Relaxed point defects in Ca2Ge7O16 (P-4b2)

Each is one defect in a periodic cell, named by the atoms that it adds and removes. Nearby atoms may have rearranged, and its site needn't be the most stable one. Unless it was free, the lattice is the bulk crystal's, which may come from another functional.

One interstitial Sn atom (Ca8Ge28O64Sn, charge +2), relaxed in r2SCAN:
101
Lattice="0 0 9.3027 11.3725 0 0 0 11.3725 0" pbc="T T T"
Ge 1.469 4.089 0.019
Ge 9.904 7.28 0.018
Ca 3.904 1.956 0.056
Ca 7.469 9.414 0.054
O 8.287 0.237 1.005
O 2.455 5.318 1.036
O 8.918 6.052 1.036
O 3.09 11.132 1.01
O 1.863 2.55 1.066
O 7.694 2.96 1.072
O 3.679 8.409 1.073
O 9.51 8.819 1.065
O 5.776 1.334 1.166
O 11.34 4.323 1.167
O 0.034 7.048 1.168
O 5.598 10.034 1.166
O 4.903 4.015 1.465
O 6.469 7.352 1.464
O 10.632 1.398 1.777
O 0.74 9.97 1.778
Ge 6.443 3.498 2.219
Ge 4.931 7.87 2.22
Ge 3.605 4.928 2.316
Ge 0 5.685 2.31
Ge 7.768 6.441 2.316
Ge 5.687 11.37 2.309
Ge 0.784 2.125 2.418
Ge 10.588 9.243 2.418
Ge 9.078 0.672 2.533
Ge 2.292 10.696 2.532
O 7.214 4.911 3.017
O 4.157 6.458 3.017
O 1.719 0.847 3.267
O 9.653 10.521 3.267
O 7.07 0.047 3.413
O 4.309 11.322 3.418
O 3.041 3.764 3.536
O 1.332 5.713 3.483
O 10.04 5.656 3.483
O 8.332 7.605 3.535
O 8.644 2.001 3.603
O 5.943 2.496 3.596
O 5.43 8.872 3.597
O 2.729 9.37 3.604
O 0.303 3.259 3.653
O 11.07 8.109 3.652
Ca 3.805 1.872 4.615
Ge 1.581 4.233 4.619
Ge 9.791 7.136 4.619
Ca 7.568 9.498 4.614
Ge 7.14 1.578 4.677
Ca 9.503 3.8 4.684
Ca 1.871 7.568 4.684
Ge 4.234 9.792 4.678
O 8.113 0.299 5.644
O 3.261 11.071 5.647
O 2.004 2.729 5.695
O 2.499 5.43 5.702
O 8.874 5.939 5.702
O 9.369 8.64 5.693
O 5.661 1.33 5.815
O 7.608 3.038 5.762
O 3.763 8.333 5.763
O 5.713 10.039 5.816
O 0.051 4.306 5.882
O 11.322 7.066 5.883
O 10.522 1.723 6.029
O 0.851 9.646 6.027
O 4.912 4.15 6.278
O 6.461 7.219 6.277
Ge 0.675 2.294 6.764
Ge 10.699 9.073 6.762
Ge 9.248 0.781 6.877
Ge 2.125 10.587 6.878
Ge 6.443 3.6 6.981
Ge 0.001 5.686 6.99
Ge 4.93 7.769 6.98
Ge 5.686 11.371 6.99
Ge 3.503 4.929 7.077
Ge 7.869 6.441 7.076
O 1.394 0.736 7.516
O 9.977 10.63 7.515
O 7.35 4.902 7.83
O 4.023 6.467 7.831
O 4.325 0.034 8.133
O 1.337 5.598 8.133
O 10.038 5.771 8.134
O 7.049 11.335 8.131
O 8.823 1.858 8.23
O 2.963 3.68 8.225
O 8.41 7.689 8.224
O 2.548 9.512 8.234
O 6.055 2.452 8.262
O 0.241 3.089 8.29
O 11.132 8.282 8.29
O 5.317 8.917 8.262
Ca 9.42 3.899 9.244
Ca 1.954 7.47 9.245
Ge 7.285 1.464 9.279
Ge 4.088 9.904 9.279
Sn 11.37 11.369 9.298

One interstitial Sn atom (Ca8Ge28O64Sn, charge +4), loosely relaxed in r2SCAN:
101
Lattice="0 0 9.3027 11.3725 0 0 0 11.3725 0" pbc="T T T"
Ge 1.628 4.115 0
Ca 5.868 5.511 0.029
Ca 1.801 7.557 0.049
Ge 4.222 9.708 0.037
Ca 9.601 3.653 0.101
O 5.362 1.378 1.048
O 2.11 2.511 1.029
O 7.417 3.177 1.014
O 2.614 5.328 0.999
O 8.758 5.844 1.015
O 3.148 11.034 0.97
O 7.936 0.439 1.104
O 11.323 6.828 1.111
O 3.814 8.226 1.092
O 9.394 8.556 1.069
O 5.688 10.061 1.139
O 0.197 4.128 1.274
O 10.556 1.596 1.454
O 0.776 9.667 1.485
O 6.401 6.995 1.747
O 4.977 4.354 1.801
Ge 0.718 2.127 2.227
Ge 10.6 9.159 2.234
Ge 5.65 0.046 2.295
Ge 9.217 0.732 2.307
Ge 0.022 5.574 2.33
Ge 4.908 7.74 2.427
Ge 2.069 10.571 2.354
Ge 6.451 3.588 2.464
Ge 7.968 6.334 2.533
Ge 3.406 4.964 2.552
O 1.5 0.725 3.031
O 9.738 10.549 2.969
O 7.428 4.811 3.315
O 3.915 6.512 3.275
O 1.401 5.546 3.433
O 10.018 5.673 3.427
O 4.286 11.331 3.428
O 8.709 1.901 3.537
O 2.654 9.391 3.538
O 6.962 11.323 3.49
O 5.958 2.326 3.556
O 0.26 3.084 3.646
O 2.944 3.596 3.563
O 8.422 7.635 3.619
O 11.123 8.131 3.581
O 5.393 8.888 3.646
Ge 7.248 1.431 4.611
Ca 9.494 3.786 4.641
Ca 1.918 7.474 4.586
Ge 4.126 9.851 4.626
Ca 3.785 1.805 4.651
Ge 1.475 4.028 4.688
Ge 9.943 7.217 4.686
Ca 7.556 9.451 4.678
O 7.652 2.948 5.65
O 8.144 0.24 5.727
O 2.463 5.292 5.66
O 8.985 5.944 5.677
O 3.696 8.338 5.732
O 3.174 11.049 5.698
O 1.953 2.578 5.79
O 0.07 6.934 5.804
O 9.47 8.678 5.769
O 5.624 10.014 5.847
O 5.713 1.394 5.857
O 0.008 4.23 5.874
O 4.799 3.934 6.015
O 6.503 7.356 6.055
O 10.634 1.389 6.368
O 0.701 9.921 6.364
Ge 6.336 3.391 6.725
Ge 4.965 7.816 6.832
Ge 5.696 0.007 6.94
Ge 3.537 4.796 6.948
Ge 7.802 6.42 6.864
Ge 0.759 2.067 6.989
Ge 0.045 5.616 6.989
Ge 10.575 9.25 7.035
Ge 9.152 0.702 7.117
Ge 2.183 10.573 7.078
O 7.073 4.904 7.507
O 4.335 6.265 7.661
O 1.837 0.824 7.886
O 9.601 10.514 7.885
O 1.494 5.555 8.077
O 4.327 11.365 8.127
O 6.958 0.084 8.157
O 8.594 1.991 8.223
O 10.108 5.55 8.183
O 8.241 7.454 8.249
O 2.741 9.347 8.239
O 5.831 2.607 8.256
O 0.386 3.123 8.341
O 3.178 3.54 8.298
O 11.02 8.059 8.259
O 5.424 8.778 8.261
Sn 3.544 1.525 9.219
Ca 7.641 9.544 9.245
Ge 7.059 1.638 9.277
Ge 9.791 7.06 9.283

One interstitial Sn atom (Ca8Ge28O64Sn), loosely relaxed in r2SCAN:
101
Lattice="0 0 9.3027 11.3725 0 0 0 11.3725 0" pbc="T T T"
Ca 3.868 1.936 0.005
Ge 1.461 4.142 0.034
Ge 9.757 7.142 0.039
Ca 1.868 7.63 0.146
Sn 11.335 10.86 0.365
O 8.291 0.286 0.999
O 7.661 3.007 1.049
O 8.837 5.808 0.982
O 5.766 1.362 1.139
O 1.872 2.601 1.076
O 2.418 5.369 1.08
O 11.294 7.004 1.148
O 3.792 8.414 1.09
O 3.478 11.209 1.099
O 11.322 4.309 1.175
O 5.769 10.014 1.161
O 8.989 8.309 1.305
O 6.417 7.229 1.449
O 4.871 4.048 1.471
O 1.298 9.717 1.603
O 10.679 1.232 1.881
Ge 6.437 3.574 2.218
Ge 10.307 9.276 2.237
Ge 5.649 0.011 2.262
Ge 3.578 4.943 2.342
Ge 11.322 5.676 2.313
Ge 7.823 6.48 2.28
Ge 4.974 7.826 2.277
Ge 0.803 2.081 2.405
Ge 2.484 10.671 2.493
Ge 9.031 0.65 2.576
O 7.199 4.957 3.03
O 4.1 6.471 3.073
O 1.825 0.829 3.203
O 7.022 0.134 3.397
O 9.966 5.698 3.45
O 9.415 10.478 3.368
O 1.265 5.745 3.505
O 4.364 11.319 3.484
O 8.636 2.053 3.58
O 5.907 2.557 3.578
O 0.295 3.231 3.635
O 3.004 3.797 3.571
O 10.929 8.201 3.573
O 5.471 8.859 3.628
O 8.168 7.536 3.669
O 2.821 9.377 3.669
Ge 7.118 1.632 4.639
Ca 3.748 1.871 4.612
Ge 1.521 4.254 4.64
Ge 9.738 7.207 4.595
Ca 7.58 9.564 4.572
Ca 9.491 3.837 4.68
Ca 1.803 7.652 4.655
Ge 4.27 9.781 4.73
O 8.097 0.388 5.643
O 1.952 2.763 5.712
O 7.564 3.101 5.711
O 2.458 5.475 5.713
O 8.918 5.935 5.702
O 9.315 8.651 5.724
O 3.274 11.052 5.697
O 5.637 1.385 5.797
O 0.013 4.45 5.804
O 3.771 8.32 5.798
O 5.756 10.059 5.827
O 11.316 7.202 5.953
O 10.6 1.625 6.128
O 6.404 7.155 6.208
O 0.812 9.74 6.199
O 4.845 4.151 6.263
Ge 10.633 9.083 6.827
Ge 9.237 0.752 6.931
Ge 0.75 2.186 6.879
Ge 6.384 3.591 6.942
Ge 5.721 0.051 6.959
Ge 0.045 5.754 6.989
Ge 7.815 6.398 6.997
Ge 4.933 7.741 7.001
Ge 2.168 10.628 6.994
Ge 3.463 4.969 7.085
O 1.687 0.852 7.621
O 9.738 10.536 7.553
O 7.308 4.88 7.782
O 4.062 6.448 7.877
O 4.396 0.015 8.122
O 7.071 0.018 8.107
O 10.062 5.737 8.115
O 8.765 1.916 8.193
O 6.011 2.459 8.24
O 0.256 3.209 8.237
O 1.369 5.706 8.161
O 8.325 7.591 8.192
O 2.954 3.728 8.253
O 5.411 8.887 8.251
O 2.662 9.505 8.285
O 10.95 8.347 8.429
Ca 9.441 3.852 9.199
Ca 7.549 9.451 9.22
Ge 7.268 1.504 9.282
Ge 4.229 9.887 9.292

One interstitial Sn atom (Ca8Ge28O64Sn, charge +1, atomic moments summing to 0.7 μB), loosely relaxed in r2SCAN:
101
Lattice="0 0 9.3027 11.3725 0 0 0 11.3725 0" pbc="T T T"
Ca 3.867 1.927 0.043
Ge 1.46 4.113 0.027
Ge 9.839 7.232 0.039
Ca 1.916 7.519 0.019
Ca 7.489 9.419 0.008
Sn 11.129 11.125 0.212
O 8.298 0.268 1.003
O 8.87 5.95 1.016
O 1.87 2.586 1.079
O 7.668 2.979 1.061
O 2.435 5.342 1.06
O 3.714 8.403 1.099
O 3.235 11.147 1.061
O 5.764 1.339 1.158
O 11.329 4.323 1.171
O 11.367 7.025 1.154
O 9.282 8.594 1.185
O 5.657 10.024 1.175
O 4.877 4.021 1.478
O 6.438 7.287 1.466
O 10.634 1.379 1.833
O 0.941 9.84 1.811
Ge 6.425 3.51 2.222
Ge 5.67 0.003 2.301
Ge 3.581 4.928 2.338
Ge 11.355 5.686 2.312
Ge 7.77 6.423 2.314
Ge 4.942 7.843 2.259
Ge 10.547 9.333 2.301
Ge 0.796 2.113 2.417
Ge 2.372 10.686 2.55
Ge 9.058 0.667 2.565
O 7.198 4.902 3.039
O 4.132 6.452 3.057
O 1.768 0.853 3.258
O 9.599 10.528 3.339
O 7.06 0.083 3.402
O 1.302 5.733 3.497
O 10.006 5.684 3.463
O 4.337 11.321 3.463
O 8.621 2.036 3.592
O 5.911 2.503 3.592
O 0.296 3.253 3.647
O 3.013 3.774 3.564
O 8.244 7.568 3.583
O 11.001 8.178 3.596
O 5.453 8.862 3.617
O 2.788 9.365 3.651
Ca 3.767 1.87 4.632
Ge 1.539 4.248 4.642
Ge 9.767 7.184 4.587
Ca 7.592 9.538 4.578
Ge 7.124 1.606 4.671
Ca 9.495 3.824 4.682
Ca 1.838 7.606 4.675
Ge 4.261 9.777 4.718
O 8.108 0.344 5.64
O 1.967 2.749 5.722
O 7.58 3.071 5.744
O 2.481 5.454 5.71
O 8.898 5.952 5.694
O 9.34 8.649 5.699
O 3.277 11.053 5.689
O 5.645 1.349 5.817
O 0.022 4.412 5.82
O 3.77 8.318 5.793
O 5.748 10.043 5.826
O 11.311 7.155 5.923
O 10.562 1.688 6.074
O 0.839 9.686 6.093
O 4.881 4.159 6.286
O 6.42 7.16 6.258
Ge 0.719 2.203 6.846
Ge 10.679 9.056 6.777
Ge 9.248 0.773 6.895
Ge 2.144 10.589 6.944
Ge 5.695 0.013 6.984
Ge 6.414 3.6 6.976
Ge 0.017 5.726 6.988
Ge 7.85 6.42 7.041
Ge 4.927 7.741 7.007
Ge 3.474 4.944 7.089
O 9.87 10.583 7.521
O 1.515 0.758 7.597
O 7.35 4.886 7.814
O 4.023 6.455 7.872
O 4.351 0.012 8.139
O 1.355 5.645 8.139
O 10.051 5.768 8.131
O 7.056 11.355 8.124
O 8.791 1.885 8.211
O 2.956 3.696 8.245
O 8.369 7.646 8.209
O 6.025 2.453 8.258
O 0.243 3.169 8.251
O 5.35 8.895 8.272
O 2.593 9.488 8.269
O 11.054 8.328 8.358
Ca 9.423 3.885 9.226
Ge 7.271 1.481 9.277
Ge 4.136 9.887 9.3

One interstitial Sn atom (Ca8Ge28O64Sn, charge +3, atomic moments summing to 0.9 μB), loosely relaxed in r2SCAN:
101
Lattice="0 0 9.3027 11.3725 0 0 0 11.3725 0" pbc="T T T"
Ge 7.116 1.591 0.006
Ca 5.756 5.543 0.012
Ge 4.226 9.687 0.021
Ca 9.598 3.664 0.089
Ca 1.771 7.581 0.067
O 2.596 5.376 1.017
O 8.745 5.852 1.011
O 3.186 10.977 0.999
O 8.047 0.367 1.073
O 5.528 1.305 1.114
O 2.046 2.6 1.057
O 7.479 3.127 1.056
O 11.281 6.906 1.148
O 3.819 8.188 1.072
O 9.366 8.578 1.076
O 0.141 4.217 1.224
O 5.708 9.979 1.153
O 10.567 1.607 1.47
O 0.773 9.654 1.479
O 6.386 6.971 1.743
O 4.969 4.311 1.786
Ge 0.73 2.134 2.232
Ge 10.598 9.144 2.231
Ge 9.251 0.716 2.325
Ge 0.002 5.605 2.325
Ge 2.065 10.564 2.341
Ge 5.679 11.329 2.312
Ge 4.904 7.736 2.421
Ge 6.454 3.556 2.455
Ge 3.405 4.961 2.543
Ge 7.953 6.32 2.53
O 1.522 0.726 3.025
O 9.797 10.549 3.007
O 7.411 4.801 3.308
O 3.933 6.498 3.282
O 1.375 5.569 3.437
O 9.991 5.678 3.422
O 8.712 1.888 3.544
O 2.651 9.388 3.532
O 4.323 11.33 3.456
O 6.998 11.308 3.492
O 5.966 2.355 3.617
O 0.256 3.11 3.632
O 2.949 3.622 3.592
O 8.403 7.634 3.606
O 11.107 8.129 3.592
O 5.39 8.889 3.638
Ge 7.251 1.423 4.623
Ca 9.493 3.774 4.635
Ca 1.888 7.49 4.606
Ge 4.117 9.851 4.623
Ca 3.792 1.813 4.67
Ge 1.46 4.051 4.694
Ge 9.917 7.209 4.68
Ca 7.553 9.44 4.685
O 8.157 0.226 5.721
O 7.672 2.93 5.685
O 2.442 5.331 5.657
O 8.956 5.934 5.667
O 3.693 8.341 5.708
O 3.175 11.042 5.701
O 1.933 2.592 5.784
O 11.359 4.283 5.846
O 0.031 6.961 5.815
O 9.44 8.668 5.765
O 5.718 1.361 5.877
O 5.628 9.978 5.857
O 4.828 3.93 6.009
O 6.523 7.359 6.03
O 10.615 1.434 6.325
O 0.725 9.828 6.306
Ge 6.351 3.381 6.753
Ge 4.991 7.858 6.795
Ge 3.567 4.843 6.897
Ge 7.798 6.419 6.875
Ge 0.763 2.034 6.996
Ge 0.002 5.637 6.996
Ge 10.58 9.231 7.003
Ge 5.696 11.344 6.962
Ge 9.17 0.703 7.1
Ge 2.167 10.542 7.066
O 7.049 4.918 7.533
O 4.346 6.317 7.601
O 1.729 0.741 7.855
O 9.645 10.519 7.855
O 6.992 0.067 8.145
O 1.392 5.644 8.122
O 4.348 11.268 8.14
O 8.63 1.971 8.235
O 10.034 5.573 8.16
O 8.221 7.475 8.246
O 2.732 9.313 8.226
O 5.896 2.592 8.288
O 0.385 3.151 8.303
O 3.161 3.729 8.262
O 10.993 8.071 8.266
O 5.445 8.746 8.267
Ca 7.649 9.549 9.231
Sn 3.642 1.57 9.263
Ge 1.613 4.162 9.283
Ge 9.763 7.077 9.287
